Relaxed structures from a DFT study of one Sn atom on free-standing graphene with a Stone-Wales defect

They can include metastable forms and reference structures, such as a clean host or a free molecule. Learned potentials proposed many of the starting structures, and made any amorphous part.

A slab (C72Sn), relaxed in r2SCAN+rVV10:
73
Lattice="14.7285 0 0 -7.3642 12.7552 0 0 0 14" pbc="T T F"
C 6.642 10.099 5.548
C 5.424 10.803 5.549
C 5.478 8.053 5.577
C 6.712 8.726 5.556
C 4.233 8.772 5.577
C 4.199 10.177 5.557
C 5.523 6.677 5.816
C 3.019 8.123 5.816
C 7.965 8.102 5.793
C 3.033 10.95 5.794
C 6.775 5.988 5.924
C 8.002 6.692 5.906
C 1.797 8.862 5.924
C 1.793 10.277 5.907
C 4.304 6.026 6.049
C 3.065 6.741 6.049
C 9.137 8.896 5.984
C 7.71 10.917 5.961
C 5.598 12.136 5.961
C 3.133 12.362 5.985
C 9.259 0.329 6.122
C 11.788 0.263 6.092
C 6.802 4.589 6.124
C 9.236 5.995 6.076
C 10.433 6.742 6.15
C -4.346 8.184 6.121
C 0.571 8.186 6.124
C -5.668 10.341 6.092
C 0.572 10.998 6.077
C 9.293 1.74 6.208
C 8.05 2.461 6.24
C 8.039 3.875 6.176
C 9.271 4.574 6.164
C -1.895 8.203 6.239
C -3.141 8.919 6.208
C -0.665 8.901 6.176
C -0.676 10.317 6.165
C 7.037 12.19 6.177
C 0.62 12.407 6.151
C 6.751 0.367 6.288
C 11.811 1.691 6.302
C 6.802 1.78 6.315
C 10.554 2.422 6.26
C 5.574 3.913 6.294
C 10.513 3.858 6.269
C 4.349 4.652 6.322
C -3.059 6.031 6.286
C 1.852 6.093 6.322
C -1.862 6.781 6.314
C 0.6 6.785 6.294
C -3.181 10.352 6.261
C -1.917 11.035 6.27
C -4.443 11.075 6.303
C 5.582 2.504 6.414
C 11.72 4.59 6.35
C -0.624 6.087 6.413
C -1.886 12.446 6.352
C 4.241 0.414 6.513
C 13.045 2.426 6.53
C -1.763 3.881 6.512
C -4.423 12.512 6.531
C 4.345 1.833 6.58
C 3.141 4.011 6.592
C -0.587 4.681 6.579
C 1.901 4.727 6.592
C 0.309 0.536 6.743
C 3.182 2.617 6.737
C 0.674 4.065 6.736
C 1.783 0.618 6.756
C -0.358 1.854 6.755
C 1.966 1.989 6.876
C 0.737 2.698 6.876
Sn 6.905 11.967 8.452

A slab (C72Sn), relaxed in r2SCAN+rVV10:
73
Lattice="14.7285 0 0 -7.3642 12.7552 0 0 0 14" pbc="T T F"
C 5.477 8.049 5.528
C 6.711 8.722 5.538
C 4.232 8.768 5.528
C 4.198 10.172 5.538
C 6.64 10.094 5.557
C 5.422 10.797 5.557
C 5.521 6.668 5.741
C 3.014 8.115 5.741
C 7.962 8.095 5.773
C 3.03 10.943 5.773
C 6.772 5.979 5.86
C 7.999 6.684 5.867
C 1.792 8.854 5.86
C 1.789 10.27 5.867
C 4.299 6.014 5.951
C 9.232 5.987 6.044
C 3.059 6.73 5.951
C 9.133 8.887 5.978
C 7.706 10.908 5.978
C 0.569 10.989 6.044
C 5.594 12.128 5.978
C 3.13 12.353 5.978
C 9.255 0.32 6.104
C 11.783 0.254 6.098
C 8.035 3.866 6.127
C 6.798 4.579 6.054
C 9.267 4.566 6.129
C 10.428 6.734 6.125
C -4.35 8.175 6.104
C 0.566 8.177 6.054
C -0.669 8.892 6.126
C -5.672 10.332 6.098
C -0.68 10.309 6.129
C 0.617 12.398 6.125
C 9.288 1.732 6.186
C 10.549 2.414 6.245
C 8.045 2.453 6.199
C 10.508 3.85 6.245
C 5.569 3.903 6.21
C 4.344 4.64 6.222
C 1.847 6.082 6.222
C 0.595 6.774 6.21
C -1.899 8.194 6.199
C -3.145 8.91 6.186
C -3.184 10.343 6.245
C -1.92 11.025 6.245
C 7.032 12.18 6.199
C 6.747 0.358 6.254
C 11.806 1.682 6.3
C 6.798 1.771 6.268
C 5.577 2.496 6.347
C 11.715 4.582 6.322
C -3.064 6.022 6.254
C -0.627 6.078 6.347
C -1.866 6.773 6.268
C -4.446 11.065 6.3
C -1.89 12.437 6.322
C 4.237 0.406 6.48
C 4.341 1.825 6.52
C 13.041 2.419 6.519
C -1.767 3.873 6.48
C 3.136 4.001 6.495
C -0.59 4.673 6.52
C 1.897 4.716 6.495
C -4.426 12.504 6.519
C 1.781 0.611 6.744
C -0.361 1.849 6.744
C 3.177 2.61 6.663
C 0.672 4.057 6.663
C 0.305 0.529 6.758
C 1.964 1.984 6.828
C 0.736 2.693 6.828
Sn 6.908 11.964 8.472

A slab (C72Sn), relaxed in r2SCAN+rVV10:
73
Lattice="14.7285 0 0 -7.3642 12.7552 0 0 0 14" pbc="T T F"
C 6.645 10.07 5.406
C 5.42 10.785 5.418
C 6.704 8.7 5.481
C 4.203 10.152 5.507
C 5.473 8.029 5.568
C 4.235 8.749 5.578
C 7.96 8.078 5.674
C 3.033 10.928 5.717
C 7.725 10.915 5.655
C 5.624 12.143 5.658
C 5.518 6.656 5.819
C 7.996 6.669 5.818
C 3.021 8.102 5.825
C 9.132 8.878 5.803
C -5.684 10.336 5.85
C 1.793 10.256 5.846
C 7.06 12.206 5.813
C 11.813 0.232 5.914
C 6.769 5.966 5.891
C 1.798 8.842 5.897
C 3.137 12.337 5.87
C 9.262 0.305 6.021
C 9.231 5.977 5.957
C 10.428 6.729 6
C -4.352 8.169 5.954
C -3.144 8.903 6.042
C 0.572 10.978 5.989
C 9.284 1.721 6.101
C 10.539 2.407 6.132
C 10.508 3.839 6.127
C 8.034 3.854 6.101
C 6.795 4.569 6.089
C 9.265 4.554 6.055
C -3.063 6.019 6.132
C 4.302 6.005 6.073
C 3.063 6.721 6.069
C -1.901 8.186 6.106
C 0.571 8.167 6.075
C -0.668 8.884 6.078
C -3.187 10.337 6.085
C -0.679 10.297 6.057
C -1.923 11.016 6.128
C -4.449 11.067 6.087
C 0.622 12.387 6.056
C 6.748 0.347 6.188
C 11.804 1.669 6.151
C 6.793 1.757 6.235
C 8.043 2.439 6.153
C 11.718 4.581 6.183
C -1.865 6.764 6.182
C -1.892 12.427 6.228
C 0.327 0.516 6.348
C -1.766 3.886 6.345
C 5.569 3.893 6.281
C 4.346 4.631 6.341
C -0.628 6.067 6.323
C 1.847 6.07 6.324
C 0.599 6.768 6.256
C -4.433 12.494 6.33
C 4.234 0.392 6.383
C 13.034 2.426 6.358
C 5.573 2.481 6.364
C 1.76 0.597 6.54
C 4.335 1.809 6.515
C -0.59 4.665 6.477
C -0.361 1.78 6.646
C 3.136 3.987 6.616
C 1.894 4.7 6.604
C 3.171 2.588 6.725
C 0.664 4.029 6.723
C 1.95 1.954 6.832
C 0.73 2.664 6.876
Sn 13.004 1.572 8.594
